Relaxed structures: Fm-3m CdF2(110) on I-42d AgAlS2(110)

4 cells of CdF2(110) on 2 of AgAlS2(110), with [1-12] along [1-11]; the film is strained by +4.8% and −3.2% in the plane and −1.4% along its normal. The learned potential PET-MAD placed the film on the substrate, for up to three pairs of terminations. DFT then relaxed up to 6 Å on each side of the interface, with the rest of the substrate held and the rest of the film rigid, and the same atoms of each slab alone.

The interface (18 Ag, 18 Al, 40 Cd, 80 F and 36 S atoms), relaxed in r2SCAN+rVV10:
192
Lattice="6.5342 0 0 -3.0976 12.696 0 0 0 50.4" pbc="T T F"
S 4.639 3.828 7.191
S 3.09 10.176 7.191
S 2.456 0.876 7.855
S 0.907 7.224 7.855
Al 2.968 2.999 8.234
Ag -1.298 5.989 8.172
Al 1.419 9.347 8.234
Ag -2.847 12.337 8.172
Ag 5.514 3.275 9.491
Ag 3.965 9.623 9.491
S 1.521 4.042 9.573
S -0.028 10.39 9.573
Al 1.729 6.293 9.713
Al 0.18 12.641 9.713
S 5.388 0.724 9.962
S 3.84 7.072 9.962
S 2.159 0.625 11.57
S 0.61 6.973 11.57
Al 0.005 0.001 11.755
Ag 2.505 3.14 11.765
Al -1.544 6.349 11.755
Ag 0.956 9.488 11.765
S 4.874 4.096 11.889
S 3.325 10.443 11.889
S 5.634 0.933 13.586
S 4.085 7.281 13.586
Ag 3.267 0 13.764
Al -0.774 3.174 13.764
Ag 1.718 6.348 13.764
Al -2.323 9.522 13.764
S 1.372 3.828 13.942
S -0.176 10.175 13.942
S 4.639 3.828 15.604
S 3.091 10.175 15.604
Ag 0 0 15.782
Al 2.493 3.174 15.782
Ag -1.549 6.348 15.782
Al 0.944 9.522 15.782
S 2.367 0.933 15.96
S 0.818 7.281 15.96
S 1.592 4.107 17.622
S 0.043 10.455 17.622
Al 3.267 0 17.8
Ag -0.774 3.174 17.8
Al 1.718 6.348 17.8
Ag -2.323 9.522 17.8
S 5.414 0.654 17.978
S 3.865 7.002 17.978
S 2.17 0.606 19.644
Ag 2.655 3.073 19.654
S 0.598 7.009 19.686
Al 4.972 6.369 19.831
Al -3.089 12.69 19.814
Ag 0.904 9.527 19.869
S 4.928 4.128 19.999
S 3.289 10.449 20.015
S 3.92 7.299 21.637
S 5.747 0.962 21.667
Ag 3.367 0.076 21.815
Al -0.591 3.216 21.803
S 1.544 3.939 21.751
Al 4.192 9.528 21.869
S -0.223 10.24 22.087
Ag 1.471 6.504 22.203
Ag -1.183 6.227 23.396
Al 2.741 3.288 23.56
S 4.939 3.792 23.72
S 3.037 10.216 23.694
Ag -2.669 12.628 23.697
S 2.587 1.097 23.983
Al 0.828 9.598 23.964
S 0.631 7.446 24.514
F 1.925 4.375 24.614
F 0.672 10.572 25.358
Cd 3.532 0.962 26.281
Cd -1.312 7.274 26.27
Cd 3.022 10.3 26.311
F 3.073 7.92 26.358
F -1.429 9.558 26.434
F 2.381 12.459 26.427
F 1.154 1.616 26.501
F 3.358 3.24 26.502
Cd 1.105 3.79 26.542
F -0.656 5.12 26.634
F -0.422 12.538 28.004
F 2.078 4.979 28.147
F -0.103 7.885 28.118
F 1.789 9.666 28.083
Cd 0.165 0.73 28.189
F 4.564 1.634 28.203
Cd 4.455 4.101 28.182
F 4.221 6.43 28.23
Cd 2.05 7.247 28.196
Cd -0.379 10.308 28.194
F -2.592 11.155 28.265
F 0.033 3.153 28.401
Cd 3.533 0.823 30.026
F 1.37 1.525 30.003
F 3.34 3.26 30.018
F -1.411 9.499 30.045
F 5.734 0.015 30.098
Cd 1.164 4.043 30.086
F -1.077 4.863 30.095
F 0.986 6.41 30.085
Cd -1.228 7.187 30.062
F 3.036 8.058 30.053
Cd 2.858 10.366 30.074
F 0.635 11.142 30.066
F 2.522 0.042 31.925
Cd 0.296 0.842 31.926
F 4.605 1.647 31.927
F 0.114 3.216 31.925
Cd 4.422 4.016 31.926
F 2.197 4.821 31.927
F 4.24 6.389 31.925
Cd 2.014 7.19 31.926
F -0.21 7.995 31.927
F 1.832 9.564 31.925
Cd -0.394 10.364 31.926
F -2.618 11.169 31.927
F 5.789 0.042 33.801
Cd 3.563 0.842 33.802
F 1.338 1.647 33.803
F 3.381 3.216 33.801
Cd 1.155 4.016 33.802
F -1.07 4.821 33.803
F 0.973 6.389 33.801
Cd -1.253 7.19 33.802
F 3.057 7.995 33.803
F -1.435 9.564 33.801
Cd 2.873 10.364 33.802
F 0.649 11.169 33.803
F 2.522 0.042 35.677
Cd 0.296 0.842 35.678
F 4.605 1.647 35.679
F 0.114 3.216 35.677
Cd 4.422 4.016 35.678
F 2.197 4.821 35.679
F 4.24 6.389 35.677
Cd 2.014 7.19 35.678
F -0.21 7.995 35.679
F 1.832 9.564 35.677
Cd -0.394 10.364 35.678
F -2.618 11.169 35.679
F 5.789 0.042 37.553
Cd 3.563 0.842 37.554
F 1.338 1.647 37.555
F 3.381 3.216 37.553
Cd 1.155 4.016 37.554
F -1.07 4.821 37.555
F 0.973 6.389 37.553
Cd -1.253 7.19 37.554
F 3.057 7.995 37.555
F -1.435 9.564 37.553
Cd 2.873 10.364 37.554
F 0.649 11.169 37.555
F 2.509 0.062 39.432
Cd 0.295 0.842 39.398
F 4.616 1.624 39.431
F 0.102 3.236 39.432
Cd 4.421 4.016 39.398
F 2.208 4.798 39.431
F 4.228 6.41 39.432
Cd 2.013 7.19 39.398
F -0.2 7.972 39.431
F 1.82 9.584 39.432
Cd -0.395 10.364 39.398
F -2.608 11.146 39.431
F 1.318 1.706 41.25
F -1.09 4.88 41.25
F 3.037 8.054 41.25
F 0.629 11.228 41.25
F 3.399 3.153 41.251
F 0.992 6.327 41.251
F -1.416 9.501 41.251
F 2.71 12.675 41.251
Cd 3.561 0.842 41.369
Cd 1.153 4.016 41.369
Cd -1.254 7.19 41.369
Cd 2.872 10.364 41.369
Cd 0.296 0.842 43.029
Cd 4.422 4.016 43.029
Cd 2.014 7.19 43.029
Cd -0.394 10.364 43.029
F 2.386 0.139 43.203
F 4.737 1.545 43.206
F -0.022 3.313 43.203
F 2.329 4.719 43.206
F 4.105 6.487 43.203
F -0.079 7.893 43.206
F 1.697 9.661 43.203
F -2.487 11.067 43.206

The strained slab of Fm-3m CdF2(110) alone (40 Cd and 80 F atoms), relaxed in r2SCAN+rVV10:
120
Lattice="6.5342 0 0 -3.0976 12.696 0 0 0 30.72" pbc="T T F"
F 3.039 5.585 6.678
F 1.576 1.705 7.081
F -1.775 9.372 7.112
F 0.576 11.163 7.118
F 2.665 12.659 7.125
F 3.767 3.042 7.191
Cd 1.6 3.986 7.228
Cd 4.65 7.098 7.191
F 2.52 8.134 7.163
Cd 3.659 0.791 7.335
F -0.42 5.338 7.31
Cd 2.692 10.365 7.326
F -0.307 7.864 8.807
Cd 0.356 0.847 8.926
F 0.214 3.173 8.885
Cd 4.629 4.076 8.924
Cd -0.506 10.275 8.904
F -2.646 11.14 9.035
F 4.722 1.593 9.142
F 2.129 4.917 9.137
Cd 1.867 7.193 9.052
F -0.605 12.692 9.053
F 4.12 6.346 9.185
F 1.659 9.575 9.176
F 3.428 3.245 10.825
F -1.421 9.527 10.841
F 5.839 0.016 10.896
Cd 3.576 0.835 10.916
F 1.353 1.662 10.871
Cd 1.18 3.975 10.903
F -1.001 4.782 10.862
F 0.905 6.449 10.925
Cd -1.266 7.215 10.896
F 3.025 8.026 10.889
Cd 2.839 10.395 10.928
F 0.601 11.204 10.906
F 2.521 0.047 12.757
Cd 0.295 0.848 12.758
F 4.604 1.653 12.758
F 0.113 3.221 12.757
Cd 4.421 4.022 12.758
F 2.196 4.827 12.758
F 4.239 6.395 12.757
Cd 2.013 7.196 12.758
F -0.211 8.001 12.758
F 1.831 9.569 12.757
Cd -0.395 10.37 12.758
F -2.619 11.175 12.758
F 5.788 0.047 14.632
Cd 3.562 0.848 14.633
F 1.337 1.653 14.634
F 3.38 3.221 14.632
Cd 1.154 4.022 14.633
F -1.071 4.827 14.634
F 0.972 6.395 14.632
Cd -1.254 7.196 14.633
F 3.056 8.001 14.634
F -1.436 9.569 14.632
Cd 2.872 10.37 14.633
F 0.648 11.175 14.634
F 2.521 0.047 16.508
Cd 0.295 0.848 16.509
F 4.604 1.653 16.51
F 0.113 3.221 16.508
Cd 4.421 4.022 16.509
F 2.196 4.827 16.51
F 4.239 6.395 16.508
Cd 2.013 7.196 16.509
F -0.211 8.001 16.51
F 1.831 9.569 16.508
Cd -0.395 10.37 16.509
F -2.619 11.175 16.51
F 5.788 0.047 18.384
Cd 3.562 0.848 18.385
F 1.337 1.653 18.386
F 3.38 3.221 18.384
Cd 1.154 4.022 18.385
F -1.071 4.827 18.386
F 0.972 6.395 18.384
Cd -1.254 7.196 18.385
F 3.056 8.001 18.386
F -1.436 9.569 18.384
Cd 2.872 10.37 18.385
F 0.648 11.175 18.386
Cd 0.294 0.848 20.229
Cd 4.42 4.022 20.229
Cd 2.012 7.196 20.229
Cd -0.396 10.37 20.229
F 2.509 0.068 20.263
F 4.615 1.63 20.262
F 0.101 3.242 20.263
F 2.207 4.804 20.262
F 4.227 6.416 20.263
F -0.201 7.978 20.262
F 1.819 9.59 20.263
F -2.609 11.152 20.262
F 1.317 1.711 22.081
F 3.399 3.159 22.082
F -1.091 4.885 22.081
F 0.991 6.333 22.082
F 3.036 8.059 22.081
F -1.417 9.507 22.082
F 0.628 11.233 22.081
F 2.709 12.681 22.082
Cd 3.56 0.848 22.201
Cd 1.152 4.022 22.201
Cd -1.256 7.196 22.201
Cd 2.871 10.37 22.201
Cd 0.294 0.847 23.861
Cd 4.421 4.021 23.861
Cd 2.013 7.195 23.861
Cd -0.395 10.369 23.861
F 2.385 0.144 24.034
F 4.736 1.55 24.037
F -0.023 3.318 24.034
F 2.328 4.724 24.037
F 4.104 6.492 24.034
F -0.08 7.898 24.037
F 1.696 9.666 24.034
F -2.488 11.072 24.037
